Relaxed surfaces of Gd2WO6 (P212121)

Miller indices refer to the conventional cell with roughly a = 5.3 Å, b = 9.2 Å, c = 10.0 Å. A slab's termination, or an adsorbate's site, needn't be the most stable one. Unless it was free, the lattice is the bulk crystal's, which may come from another functional.

A (112) slab (32 Gd, 96 O and 16 W atoms), relaxed in r2SCAN with the first 54 atoms held:
144
Lattice="10.5665 0 0 5.2876 13.5683 0 0 0 28.9237" pbc="T T F"
O 7.084 6.082 11.899
O 4.013 8.44 12.283
O 6.65 1.77 12.394
W 9.174 10.529 12.369
O 5.025 3.936 12.578
Gd 5.79 9.927 12.687
O 10.084 12.094 12.745
O 9.077 0.372 12.814
O 3.858 1.668 12.816
Gd 4.953 6.289 12.842
Gd 12.327 8.516 12.841
Gd 12.214 13.051 12.866
Gd 8.734 2.743 13.125
Gd 8.686 7.355 13.066
O 7.648 11.325 13.135
O 12.612 10.774 13.38
O 1.009 0.293 13.464
O 10.871 6.958 13.596
W 11.741 5.226 13.665
O 2.802 6.317 13.733
W 5.35 2.479 13.753
O 1.912 3.508 13.907
O 9.976 4.584 13.949
O 6.311 7.996 13.879
O 9.499 9.489 13.924
Gd 8.481 13.37 13.907
O 4.548 10.914 14.447
O 5.569 0.669 14.473
O 6.876 3.315 14.477
O 8.021 6.435 15.023
O 13.13 8.854 15.03
W 13.35 10.688 15.112
O 13.155 12.688 15.058
Gd 15.407 13.251 15.084
O 9.316 1.892 15.224
O 5.23 6.024 15.163
O 4.44 2.995 15.278
O 11.935 5.352 15.662
W 6.53 7.441 15.747
O 9.294 12.251 15.772
O 2.381 0.848 15.956
Gd 3.146 6.84 16.065
O 7.44 9.006 16.123
Gd 2.31 3.202 16.22
Gd 9.683 5.428 16.22
Gd 9.57 9.963 16.245
O 11.721 10.853 16.192
O 6.502 12.149 16.194
Gd 6.043 4.267 16.444
O 5.004 8.237 16.514
Gd 11.377 13.223 16.503
O 9.968 7.687 16.758
O 14.219 10.774 16.843
O 8.227 3.87 16.974
O 4.29 3.713 7.565
O 2.565 1.577 8.123
O 13.405 12.659 8.184
O 10.722 12.218 8.425
O 2.53 5.25 8.461
Gd 4.806 5.831 8.524
O 4.199 7.983 8.459
W 2.863 3.293 8.583
O 9.689 8.957 8.74
O 6.819 11.53 8.817
O 9.282 4.92 9.089
W 12.026 13.334 9.146
O 7.487 1.53 9.18
O 7.292 7.066 9.277
Gd 8.467 13.07 9.313
Gd 4.655 11.633 9.367
O 11.67 3.434 9.465
O 6.449 4.666 9.452
Gd 7.725 9.442 9.452
Gd 9.504 2.654 9.646
Gd 11.151 10.129 9.584
O 13.545 10.034 9.748
O 5.134 0.746 9.781
Gd 11.326 5.848 9.809
O 10.029 0.32 9.986
O 3.72 3.234 10.17
W 7.929 5.676 10.245
W 3.828 8.389 10.191
O 5.418 9.467 10.373
Gd 5.983 2.747 10.502
O 12.559 7.811 10.504
O 9.043 11.141 10.497
O 4.39 6.553 10.555
O 12.412 12.483 10.673
O 1.919 0.422 11.074
O 8.188 3.697 11.103
O 9.45 6.502 11.052
O 5.186 11.938 11.615
W 0.13 0.193 11.736
O 10.505 2.203 11.705
O 10.674 9.533 11.684
Gd 2.168 2.733 11.789
O 11.939 4.975 11.826
O 7.88 9.149 11.753
W 9.035 2.136 17.052
O 10.748 3.215 17.104
W 7.984 12.972 17.135
O 9.798 0.421 17.335
O 7.289 1.521 17.305
O 3.707 4.917 17.261
O 6.868 6.369 17.289
Gd 5.812 10.224 17.252
O 8.185 11.104 17.818
O 4.188 0.29 17.856
O 12.512 7.788 17.899
Gd 12.671 10.151 18.324
O 10.445 9.636 18.413
O 2.671 2.906 18.483
O 5.57 3.604 18.515
O 10.361 5.776 18.523
W 10.564 7.602 18.625
O 11.881 12.278 18.584
O 7.022 13.325 18.658
O 9.269 2.352 19.017
W 3.91 4.375 19.189
O 4.002 9.337 19.209
O 6.55 9.292 19.197
Gd 11.203 3.608 19.349
Gd 7.146 6.344 19.528
O 8.924 7.856 19.518
Gd 10.124 0.264 19.651
O 4.842 5.984 19.671
Gd 7.085 2.55 19.801
O 2.347 5.257 19.764
Gd 8.707 10.275 19.814
Gd 3.268 1.119 19.91
Gd 3.141 7.462 20.102
O 11.528 7.929 20.183
O 9.65 12.335 20.246
O 7.875 0.333 20.266
O 7.712 4.552 20.323
O 4.856 11.596 20.35
W 11.509 12.885 20.297
O 1.059 1.699 20.426
O 4.029 3.281 20.598
W 5.442 9.903 20.6
O 5.484 1.034 20.655
O 12.027 11.662 21.406
O 6.992 10.244 21.459
O 4.61 8.654 21.594

A (010) slab (16 Gd, 48 O and 8 W atoms), relaxed in r2SCAN:
72
Lattice="5.2854 0 0 0 10.0157 0 0 0 33.1189" pbc="T T F"
O 1.861 2.843 8.239
O 4.838 5.474 8.188
O 1.793 6.62 8.393
O 3.696 0.694 8.735
O 1.157 0.282 8.903
Gd 2.887 4.696 8.862
Gd 2.547 8.643 9.002
O 4.657 8.042 9.247
W 2.356 1.663 9.505
W 0.253 6.441 9.557
O 3.515 2.988 10.247
O 1.311 5.114 10.529
O 4.118 5.768 10.696
O 1.337 7.728 10.726
Gd 5.16 9.912 10.695
O 1.026 1.923 10.933
O 2.935 0.091 11.004
Gd 5.11 3.69 11.734
Gd 2.459 6.325 12.301
O 0.37 9.753 12.888
O 3.676 2.351 13.022
O 3.608 8.197 13.057
Gd 2.529 0.332 13.234
O 1.461 4.34 13.257
O 3.96 4.919 13.446
O 0.875 7.083 13.786
W 2.855 3.468 14.311
W 5.054 8.501 14.252
O 1.724 2.062 14.682
O 3.947 9.933 15.09
Gd 0.117 5.352 15.215
O 1.185 9.323 15.302
O 4.298 3.205 15.523
O 4.292 7.389 15.559
O 2.235 4.701 15.676
Gd 0.177 1.281 16.257
Gd 2.819 8.728 16.852
O 4.878 5.308 17.433
O 1.649 2.62 17.55
O 1.655 6.804 17.586
O 3.828 0.686 17.808
Gd 2.76 4.657 17.894
O 1.304 0.076 18.019
O 4.366 7.947 18.427
W 0.213 6.541 18.798
W 2.411 1.508 18.857
O 3.518 2.926 19.323
O 1.318 5.09 19.663
O 4.104 5.669 19.852
Gd 5.171 9.677 19.875
O 0.965 1.812 20.052
O 1.033 7.658 20.087
O 3.013 0.256 20.221
Gd 5.102 3.684 20.808
Gd 2.467 6.319 21.375
O 0.292 9.918 22.105
O 3.669 8.086 22.176
Gd 2.517 0.097 22.414
O 3.98 2.282 22.383
O 1.476 4.241 22.413
O 3.953 4.895 22.58
O 0.873 7.022 22.862
W 2.896 3.568 23.551
W 4.999 8.346 23.604
O 2.014 1.967 23.862
Gd 5.19 1.366 24.107
Gd 0.245 5.313 24.247
O 3.799 9.726 24.206
O 1.053 9.316 24.375
O 4.436 3.389 24.716
O 2.196 4.534 24.921
O 4.504 7.166 24.87

A (012) slab (24 Gd, 72 O and 12 W atoms), relaxed in r2SCAN with the first 42 atoms held:
108
Lattice="5.2854 0 0 0 20.8609 0 0 0 29.5862" pbc="T T F"
O 1.728 4.602 12.083
O 4.283 15.902 12.212
Gd 5.17 20.728 12.263
Gd 2.528 2.555 12.93
O 1.64 7.381 12.981
O 4.371 18.681 13.11
O 0.407 1.846 13.273
O 3.962 12.889 13.371
Gd 0.181 5.598 13.527
O 3.557 9.023 13.534
Gd 5.105 10.776 13.594
O 1.654 17.431 13.711
O 1.448 12.428 13.79
Gd 0.115 14.649 13.841
O 3.966 3.899 14.159
O 1.003 20.031 14.196
W 0.214 18.354 14.538
W 2.429 7.997 14.578
O 2.236 14.742 14.623
O 3.632 1.257 14.676
O 1.194 3.795 14.774
O 3.837 6.653 14.812
O 0.989 9.191 14.91
W 5.071 2.451 15.008
W 2.857 12.955 15.048
O 4.879 16.567 14.963
O 1.324 6.548 15.427
O 3.645 11.278 15.39
Gd 2.758 16.66 15.746
O 4.091 18.881 15.796
O 4.296 13.878 15.875
Gd 2.462 20.533 15.992
O 0.915 1.425 16.053
Gd 2.824 4.85 16.06
O 1.319 18.42 16.216
O 3.05 8.602 16.313
O 1.728 12.628 16.476
O 4.283 3.067 16.605
Gd 5.17 7.893 16.656
Gd 2.528 10.581 17.323
O 1.64 15.407 17.374
O 4.371 5.846 17.503
O 1.404 17.312 7.779
Gd 2.276 15.683 8.601
O 1.568 20.276 8.642
O 0.352 14.621 8.931
O 0.197 11.491 9.009
O 3.486 1.258 9.147
O 4.185 4.936 9.17
Gd 0.333 18.414 9.248
O 1.705 4.02 9.437
Gd 5.079 2.737 9.618
Gd 5.257 6.834 9.609
O 4.132 8.829 9.62
O 1.297 8.936 9.676
O 3.979 16.733 9.752
W 2.49 0.036 10.05
W 0.048 10.209 10.137
O 2.097 6.588 10.178
O 3.448 14.111 10.309
O 3.843 19.579 10.311
W 2.798 4.895 10.549
W 4.97 15.18 10.544
O 1.221 16.546 10.481
O 0.982 1.188 10.591
O 1.375 19.388 11.091
O 3.901 3.507 11.288
Gd 2.739 8.54 11.376
O 3.973 10.715 11.413
O 4.289 6.383 11.486
O 1.216 10.548 11.647
O 0.754 14.061 11.622
Gd 2.493 12.6 11.673
Gd 2.841 17.692 11.671
O 3.124 0.671 11.868
O 0.482 9.777 17.718
Gd 0.198 13.616 17.915
Gd 5.136 18.709 17.913
O 3.859 20.76 17.939
O 3.397 17.248 17.964
O 1.646 4.065 18.1
Gd 0.097 1.909 18.21
O 1.331 20.594 18.173
O 1.258 6.941 18.299
O 4.018 11.921 18.495
W 0.156 5.554 19.038
O 3.625 9.259 18.995
W 2.328 16.128 19.041
O 3.863 14.763 19.105
O 1.2 11.729 19.275
O 0.805 17.197 19.277
W 2.691 0.24 19.449
O 4.74 3.861 19.408
W 5.133 10.411 19.537
O 1.337 14.575 19.834
O 3.94 1.511 19.91
O 1.49 1.62 19.967
Gd 2.615 3.615 19.976
Gd 2.436 7.712 19.969
O 4.347 6.427 20.149
Gd 2.976 12.893 20.338
O 1.542 5.513 20.416
O 0.844 9.19 20.44
O 2.839 19.818 20.577
O 2.995 16.688 20.655
O 4.21 11.032 20.944
Gd 4.919 15.625 20.985
O 4.046 13.997 21.807

A (101) slab (24 Gd, 72 O and 12 W atoms), relaxed in r2SCAN:
108
Lattice="9.1497 0 0 0 11.3247 0 0 0 29.3247" pbc="T T F"
O 0.804 9.439 7.781
O 7.788 4.062 8.27
O 7.405 10.829 8.267
O 1.232 3.649 8.395
Gd 7.611 1.73 8.483
Gd 1.942 7.722 8.672
O 5.702 6.979 8.773
O 0.49 0.598 8.871
O 4.284 11.073 8.949
O 3.239 5.878 9.02
Gd 5.734 9.298 9.01
O 0.346 6.224 9.202
W 9.012 10.182 9.159
Gd 3.144 3.68 9.473
W 9.082 4.427 9.468
O 7.78 8.739 9.475
O 5.751 1.865 9.737
O 3.769 8.287 9.888
O 8.438 2.622 10.244
W 4.693 6.445 10.168
O 1.05 8.913 10.255
O 3.116 1.752 10.519
O 5.042 4.639 10.452
W 4.567 0.5 10.565
O 1.496 4.053 10.929
O 5.83 10.424 10.912
O 8.03 5.011 10.975
Gd 8.28 7.263 11.018
O 8.751 10.904 10.986
Gd 0.924 1.415 11.162
O 6.024 7.151 11.352
Gd 6.607 3.233 11.599
O 3.568 6.527 11.817
O 3.353 10.93 11.767
Gd 2.633 8.725 11.952
O 5.419 1.307 12.22
O 0.917 7.089 12.408
Gd 7.213 10.967 12.716
O 8.159 1.842 12.793
O 7.94 8.735 12.941
Gd 2.05 5.157 12.981
O 1.448 1.134 13.346
O 5.83 4.351 13.467
Gd 5.57 6.738 13.546
O 4.215 8.662 13.62
Gd 3.711 0.967 13.746
O 3.366 3.284 13.669
O 1.32 9.187 13.86
O 0.498 3.725 14.044
O 7.813 6.435 13.954
W 0.029 7.83 14.054
W 0.063 1.968 14.422
O 5.626 10.81 14.43
O 3.774 5.707 14.57
O 8.349 0.179 14.754
W 4.638 3.919 14.902
O 1.051 6.402 14.894
O 5.072 2.161 15.28
W 4.603 9.381 15.27
O 3.239 10.776 15.371
O 5.895 8.024 15.465
Gd 8.286 4.919 15.579
O 7.94 2.602 15.656
O 8.79 8.55 15.705
Gd 0.995 10.473 15.779
O 1.256 1.535 15.858
O 6.023 4.753 15.979
Gd 6.625 0.73 16.344
O 3.365 8.477 16.384
O 3.584 4.045 16.531
Gd 2.639 6.245 16.609
O 5.491 10.122 16.917
O 0.844 4.579 17.105
Gd 7.207 8.486 17.373
O 8.143 10.684 17.507
O 7.928 6.281 17.558
Gd 2.032 2.654 17.726
O 1.449 10.061 17.972
Gd 5.499 4.472 18.162
O 3.455 0.875 18.35
O 4.176 6.307 18.339
Gd 3.706 9.948 18.306
O 6.071 1.834 18.395
O 1.255 6.787 18.413
O 7.691 4.134 18.806
W 9.141 5.387 18.76
O 0.467 1.247 18.872
O 3.863 3.264 19.081
O 5.625 8.298 19.07
W 0.119 10.767 19.157
O 8.344 8.925 19.437
O 1.176 4.021 19.588
O 3.206 8.472 19.85
W 4.507 1.459 19.856
Gd 7.719 2.207 19.851
O 4.921 10.987 20.122
W 4.437 7.03 20.166
O 7.813 0.009 20.305
Gd 1.159 7.914 20.315
O 8.859 6.138 20.375
O 5.064 5.288 20.454
O 1.127 10.232 20.552
Gd 6.517 9.489 20.653
Gd 3.036 4.156 20.842
O 5.807 2.238 20.929
O 3.213 1.824 21.055
O 2.83 6.382 21.058
O 5.379 7.773 21.544

A (121) slab (32 Gd, 96 O and 16 W atoms), relaxed in r2SCAN with the first 58 atoms held:
144
Lattice="11.3247 0 0 -4.9336 13.0812 0 0 0 28.4385" pbc="T T F"
O 5.703 4.866 11.912
O -0.57 5.782 11.991
W 5.369 10.423 12.04
O -2.283 11.457 11.961
O 0.115 12.416 12.279
Gd 6.757 2.863 12.428
Gd 6.215 7.101 12.44
O 1.279 10.113 12.411
W -0.494 10.635 12.365
Gd 2.433 12.165 12.477
O 4.336 2.633 12.622
O -1.293 8.878 12.553
W 3.913 4.48 12.742
Gd 2.699 8.302 12.831
O 6.714 9.379 12.847
W 9.376 4.81 12.947
O 8.455 6.469 12.883
O 6.088 11.886 12.913
Gd -0.328 1.141 13.008
O -0.539 3.457 13.116
O 4.009 6.401 13.129
O 2.14 4.445 13.265
O 3.959 10.284 13.396
O 8.757 0.711 13.649
O 1.878 0.467 13.723
O 8.031 4.025 14.008
Gd -3.337 10.984 13.975
O 0.838 7.868 14.229
O -0.916 10.795 14.209
O 6.456 1.618 14.317
O 4.713 4.33 14.503
Gd -1.48 7.676 14.484
O -1.191 5.385 14.718
O 6.19 7.246 14.773
O 2.144 11.982 14.773
Gd 0.721 4.064 15.085
O 0.184 1.716 15.231
O 3.236 8.207 15.182
W 7.835 0.683 15.309
O -3.037 9.122 15.26
O 2.582 2.676 15.549
W 1.973 0.895 15.634
O 3.746 0.372 15.681
Gd 4.899 2.425 15.746
Gd 4.29 6.204 15.697
Gd 3.748 10.442 15.709
O -3.76 12.219 15.823
O 1.869 5.973 15.891
W 1.447 7.821 16.012
Gd 0.232 11.643 16.101
O 4.247 12.72 16.116
O 8.555 2.145 16.183
W 6.909 8.151 16.217
O 5.988 9.81 16.153
Gd 8.53 4.482 16.277
O 8.319 6.798 16.385
O 1.542 9.741 16.399
O -0.326 7.786 16.535
O 7.145 7.924 7.527
O 5.528 1.35 7.752
O 4.659 10.818 8.044
Gd 3.422 0.629 8.224
O 11.056 0.686 8.168
O -1.264 11.49 8.228
O 7.046 5.244 8.379
O 8.148 1.584 8.691
O 1.974 2.28 8.707
O 0.33 8.087 8.703
Gd 0.69 10.472 8.723
O 3.673 6.78 8.842
W 7.661 6.976 8.895
O 1.212 5.613 9.128
Gd 4.798 9.043 9.073
O 2.558 9.111 9.091
Gd 4.342 12.576 9.143
Gd 8.638 3.721 9.239
O -2.036 6.09 9.228
O 1.847 12.388 9.178
W 6.404 1.176 9.347
W 1.92 7.257 9.299
W 0.497 1.508 9.55
Gd 5.114 4.973 9.64
O -0.463 3.14 9.652
Gd -2.786 10.821 9.83
O 6.381 3.083 9.884
O -2.902 8.435 9.877
O -3.044 13.073 9.854
O 4.598 0.962 10.055
O 6.233 6.957 10.097
O 6.294 10.45 10.389
O -0.576 10.103 10.47
O 10.606 0.629 10.747
Gd -0.955 7.618 10.665
O 3.303 4.577 10.943
Gd 0.995 4.309 11.111
O 1.611 7.326 11.08
O 3.977 11.348 11.05
O 7.105 0.979 11.215
O 1.318 2.101 11.429
O 8.616 3.965 11.463
O 4.603 8.643 11.49
Gd 3.144 0.752 11.788
O 6.395 0.584 16.643
O 6.262 3.997 17.018
O -0.542 3.847 17.065
Gd 10.426 1.26 17.334
O 5.557 7.355 17.286
O 1.6 1.076 17.514
O -1.5 11.055 17.547
O 3.929 4.975 17.618
O 2.148 7.651 17.791
Gd -3.881 11.013 17.877
O 4.582 2.181 18.023
O 7.679 8.735 17.962
O 3.612 10.531 17.979
Gd -1.842 7.277 18.41
O 0.874 11.658 18.416
O 8.972 5.046 18.458
W 5.276 4.033 18.674
O 5.984 12.536 18.657
O 8.478 0.064 18.948
Gd 6.346 0.755 18.851
O 0.14 6.023 18.918
W -0.492 4.158 19.06
Gd 2.473 5.856 19.099
Gd 2.788 1.897 19.233
O 10.163 2.458 19.165
Gd 2.134 9.345 19.244
W 4.438 11.53 19.238
O 1.284 3.677 19.303
W -0.882 11.305 19.265
O 5.796 10.185 19.443
O 5.846 5.548 19.519
Gd 5.914 7.908 19.458
O 6.63 3.041 19.581
O 4.257 0.035 19.849
O -2.589 11.258 19.83
O 3.874 3.761 19.907
O -0.165 9.756 19.9
O 3.526 7.705 19.954
O 7.98 7.041 20.119
Gd 7.953 4.907 20.37
O 3.452 10.966 20.612
O -1.204 4.527 20.714

A (120) slab (24 Gd, 72 O and 12 W atoms), relaxed in r2SCAN with the first 40 atoms held:
108
Lattice="10.0157 0 0 0 13.9807 0 0 0 25.623" pbc="T T F"
O 2.079 4.596 11.015
O 5.296 8.763 11.014
O 7.087 3.404 11.149
O 0.288 13.216 11.15
O 9.727 2.388 11.546
O 0.08 10.454 11.704
W 1.52 11.855 11.775
O 4.339 3.425 11.94
Gd 3.717 1.183 12.04
W 3.488 5.188 12.055
O 3.206 7.066 12.085
O 7.391 7.067 12.063
O 5.677 13.755 12.12
O 9.936 6.537 12.192
O 2.625 10.403 12.247
O 6.81 10.424 12.243
O 2.929 12.969 12.212
Gd 1.291 8.447 12.277
Gd 0.353 4.291 12.588
Gd 4.655 11.455 12.739
Gd 9.663 0.54 12.884
Gd 5.361 7.705 13.035
Gd 6.298 3.548 13.346
O 1.802 1.571 13.38
O 7.633 1.593 13.376
O 4.928 5.458 13.431
O 7.937 13.007 13.411
O 8.214 4.93 13.538
O 0.669 12.221 13.503
O 2.383 4.929 13.56
W 8.496 6.807 13.568
Gd 8.725 10.812 13.583
O 9.347 8.571 13.683
W 6.528 0.141 13.848
O 5.088 1.541 13.919
O 4.719 9.607 14.077
O 2.079 8.592 14.474
O 5.296 12.76 14.473
O 0.288 3.232 14.609
O 7.087 7.4 14.608
O 0.54 9.052 7.429
O 2.185 0.58 7.573
O 9.714 12.441 8.172
O 3.642 2.864 8.296
O 0.159 6.462 8.406
O 2.693 6.458 8.356
O 4.526 13.472 8.419
W 1.427 7.91 8.455
O 7.409 3.202 8.624
O 3.001 9.001 8.559
W 3.482 1.078 8.683
O 5.65 9.79 8.719
O 0.055 2.599 8.807
Gd 3.798 11.136 8.792
Gd 1.243 4.549 8.935
O 6.545 6.21 9.014
Gd 0.325 0.224 9.06
Gd 4.75 7.445 9.2
Gd 9.679 10.682 9.253
Gd 5.493 3.779 9.629
O 8.211 0.933 9.925
O 7.988 9.002 9.921
O 1.869 11.559 9.912
O 7.588 11.587 9.874
O 4.993 1.453 10.02
W 8.552 2.82 9.983
Gd 8.378 6.655 9.996
Gd 6.336 13.568 9.987
O 2.401 0.939 10.125
O 0.825 8.409 10.065
O 9.372 4.602 10.237
W 6.574 10.072 10.356
O 4.487 5.597 10.488
O 5.06 11.567 10.49
O 0.052 0.428 15.133
O 9.495 6.398 15.135
W 1.566 1.924 15.267
O 4.364 7.393 15.386
O 7.408 11.055 15.497
O 5.831 3.586 15.558
Gd 3.37 5.34 15.628
W 3.545 9.174 15.64
O 10.001 10.542 15.603
Gd 1.328 12.408 15.636
O 2.58 0.408 15.75
O 6.877 0.437 15.711
O 2.98 2.994 15.702
O 3.203 11.062 15.698
Gd 0.486 8.216 15.994
Gd 4.671 1.314 16.37
Gd 9.757 4.55 16.423
O 1.537 5.785 16.61
Gd 5.333 11.771 16.563
Gd 6.252 7.447 16.688
Gd 8.806 0.86 16.831
O 5.063 9.397 16.816
O 0.642 2.206 16.904
W 8.489 10.917 16.939
O 2.402 8.791 16.999
O 8.008 2.994 17.063
W 6.435 4.085 17.168
O 5.168 5.534 17.217
O 9.533 12.504 17.203
O 7.701 5.537 17.268
O 8.649 9.131 17.326
O 4.706 13.535 17.452
O 7.193 11.416 18.05
O 5.548 2.943 18.193

A (102) slab (24 Gd, 72 O and 12 W atoms), relaxed in r2SCAN with the first 42 atoms held:
108
Lattice="9.1497 0 0 0 14.5622 0 0 0 26.4266" pbc="T T F"
Gd 8.201 4.811 11.06
O 8.125 13.579 11.06
O 1.405 12.745 11.325
O 5.98 4.476 11.466
O 3.55 3.643 11.732
Gd 3.626 12.41 11.731
O 5.6 10.74 11.906
O 5.84 7.8 11.998
O 8.709 8.239 12.333
W 4.533 9.132 12.257
O 3.31 0.056 12.436
Gd 2.007 2.033 12.401
O 0.821 4.064 12.364
O 8.328 11.349 12.361
Gd 2.568 5.727 12.457
O 5.823 1.094 12.586
W 0.042 13.141 12.646
O 3.169 10.43 12.724
O 0.441 0.368 12.893
O 3.326 7.893 13.043
Gd 0.948 10.007 13.036
Gd 5.523 3.378 13.39
O 7.901 5.492 13.384
O 5.016 13.017 13.534
O 7.744 2.955 13.703
W 4.617 0.244 13.78
O 1.248 12.29 13.841
Gd 7.142 7.658 13.97
Gd 6.582 11.352 14.026
O 7.884 13.329 13.991
O 3.754 2.036 14.066
O 4.134 5.146 14.093
O 5.396 9.321 14.063
W 9.108 4.253 14.169
O 1.265 5.585 14.429
O 1.025 2.645 14.52
Gd 8.201 0.974 14.696
O 8.125 9.742 14.695
O 1.405 8.908 14.961
O 5.98 0.64 15.101
Gd 3.626 8.574 15.366
O 3.55 14.369 15.367
O 4.901 12.198 7.222
O 1.242 2.164 7.567
O 2.71 14.098 8.183
O 5.149 0.247 8.377
Gd 3.371 1.759 8.356
O 3.485 7.668 8.383
W 4.295 13.124 8.534
O 8.441 0.746 8.744
O 3.22 3.971 8.844
O 0.722 7.977 8.798
Gd 2.054 6.048 8.947
O 8.807 11.762 8.873
O 5.674 5.122 8.978
Gd 2.423 9.514 9.016
W 0.291 2.313 9.105
O 0.278 4.162 9.088
Gd 0.719 13.432 9.292
O 3.166 11.836 9.407
Gd 5.441 7.334 9.684
O 5.034 2.389 9.833
O 7.523 9.199 9.934
O 1.697 1.662 10.097
W 4.648 4.194 10.137
O 7.666 6.716 10.064
O 5.383 13 10.129
Gd 6.621 0.729 10.261
Gd 7.255 11.419 10.339
O 8.054 2.514 10.473
O 3.766 5.967 10.522
W 8.903 8.099 10.455
O 4.123 9.116 10.455
O 1.131 9.469 10.791
O 0.965 6.443 10.882
O 5.539 6.942 15.545
O 5.706 3.915 15.636
O 8.341 7.418 15.905
O 8.698 4.269 15.971
W 4.328 5.286 15.972
O 3.479 10.871 15.954
Gd 2.681 1.966 16.088
Gd 2.047 12.656 16.165
O 0.808 0.385 16.297
W 0.073 9.191 16.29
O 6.271 11.723 16.329
O 3.091 6.669 16.362
O 2.948 4.186 16.493
O 0.459 10.996 16.593
Gd 0.866 6.051 16.743
O 7.741 1.549 17.02
Gd 5.294 14.515 17.135
O 4.853 9.223 17.339
W 4.866 11.072 17.322
Gd 6.998 3.871 17.411
O 1.1 8.263 17.449
Gd 6.629 7.337 17.48
O 4.232 1.623 17.554
O 5.297 5.408 17.629
O 7.795 9.414 17.582
O 3.867 12.639 17.682
W 8.87 0.261 17.893
O 8.06 5.717 18.044
O 0.574 13.138 18.049
Gd 7.946 11.626 18.071
O 7.284 13.849 18.243
O 5.817 11.221 18.86
O 0.326 1.187 19.204

A (011) slab (16 Gd, 48 O and 8 W atoms), relaxed in r2SCAN:
72
Lattice="5.2854 0 0 0 13.5658 0 0 0 28.8131" pbc="T T F"
O 3.349 11.678 7.6
O 3.969 9.077 8.288
O 4.197 5.149 8.52
O 1.515 8.819 8.648
W 2.658 10.337 8.605
Gd 4.922 13.143 8.645
O 3.9 1.697 8.78
Gd 3.081 6.883 8.927
O 1.342 0.999 8.978
O 0.996 11.327 9.012
Gd 5.091 3.506 9.549
W 2.655 1.435 10.206
O 1.972 3.209 10.287
Gd 0.059 9.559 10.285
O 3.236 10.561 10.303
O 3.665 13.298 10.378
O 4.452 7.472 10.526
O 1.764 6.038 10.598
O 4.011 2.266 11.446
O 4.882 4.885 11.368
O 1.618 0.632 11.593
W 0.33 6.605 11.746
O 1.168 8.314 11.875
O 0.436 11.117 11.932
Gd 2.49 12.093 11.932
Gd 2.781 4.44 12.106
O 4.243 6.796 13.1
O 3.615 10.202 13.07
Gd 0.077 1.152 13.204
O 1.417 6.063 13.245
O 1.61 2.934 13.341
O 3.956 12.848 13.458
Gd 2.538 8.272 13.737
W 5.075 11.193 13.757
O 1.17 12.561 13.927
O 3.568 4.291 14.356
O 0.926 9.914 14.455
O 3.813 1.644 14.884
W 2.433 3.012 15.053
Gd 5.181 5.933 15.074
O 1.313 1.357 15.353
O 4.253 11.271 15.47
O 4.06 8.142 15.565
Gd 2.719 13.053 15.606
O 0.972 4.003 15.741
O 1.6 7.408 15.711
Gd 0.138 9.765 16.705
Gd 5.133 2.112 16.878
O 3.079 3.088 16.878
O 3.811 5.891 16.935
W 2.972 7.6 17.064
O 4.261 0.007 17.218
O 2.239 9.32 17.443
O 1.368 11.938 17.365
O 4.407 8.167 18.212
O 1.809 6.733 18.285
O 1.022 0.906 18.432
O 0.594 3.644 18.508
Gd 2.702 4.645 18.526
O 4.615 10.996 18.523
W 0.012 12.77 18.604
Gd 2.448 10.699 19.261
O 3.639 2.878 19.798
O 3.984 13.206 19.833
Gd 0.438 7.322 19.884
O 1.257 12.508 20.031
Gd 2.279 1.062 20.166
W 0.015 3.868 20.205
O 4.158 5.386 20.163
O 1.554 9.056 20.291
O 1.326 5.127 20.522
O 0.706 2.527 21.21

A (001) slab (16 Gd, 48 O and 8 W atoms), relaxed in r2SCAN:
72
Lattice="5.2854 0 0 0 9.1497 0 0 0 35.6531" pbc="T T F"
O 2.67 4.093 7.247
O 1.489 0.472 8.331
W 2.647 4.748 8.832
O 1.288 5.993 8.864
O 3.757 6.227 9.135
Gd 0.237 1.888 9.193
Gd 2.397 8.192 9.529
O 3.964 3.676 9.77
O 1.467 3.722 10.023
O 3.928 0.684 10.343
Gd 5.271 5.522 10.655
O 0.588 7.755 10.709
O 1.064 1.152 11.141
Gd 2.836 2.498 11.65
W 5.002 8.982 11.847
O 3.677 7.68 12.041
O 4.398 4.106 12.398
O 1.108 5.739 12.676
O 4.146 1.121 12.96
O 0.853 8.635 13.275
O 1.68 3.267 13.532
W 0.234 4.49 13.806
Gd 2.462 7.104 14.016
O 4.125 5.572 14.636
Gd 0.1 0.891 14.963
O 4.889 3.12 15.01
O 1.339 5.359 15.242
O 3.949 8.278 15.414
O 2.218 1.359 15.624
Gd 2.766 3.57 15.673
O 1.441 8.083 16.001
Gd 5.108 6.542 16.619
W 2.846 9.147 16.848
O 4.285 1.214 17.12
O 3.565 4.966 17.389
O 1.636 3.274 17.697
O 3.649 7.848 17.957
O 1.72 0.391 18.264
O 1 5.788 18.534
W 2.439 4.572 18.805
Gd 0.177 1.967 19.035
O 3.845 3.508 19.652
O 3.067 5.934 20.029
Gd 2.52 8.145 19.98
O 1.336 3.703 20.239
O 3.947 0.784 20.411
O 0.396 7.695 20.643
Gd 5.185 5.466 20.69
O 1.16 0.997 21.017
Gd 2.823 2.529 21.637
W 5.051 9.065 21.847
O 3.605 7.841 22.121
O 4.433 4.061 22.378
O 1.139 5.695 22.693
O 4.177 1.165 22.977
O 0.887 8.681 23.255
O 1.608 3.105 23.612
W 0.283 4.407 23.806
Gd 2.45 7.073 24.003
O 4.221 5.727 24.512
O 4.698 3.18 24.944
Gd 0.015 0.947 24.998
O 1.357 5.259 25.31
O 3.819 8.296 25.63
O 1.322 8.251 25.883
Gd 2.888 3.617 26.124
O 1.528 1.652 26.518
Gd 5.048 6.463 26.46
W 2.639 0.173 26.821
O 3.997 1.418 26.789
O 3.796 5.047 27.323
O 2.615 8.667 28.406
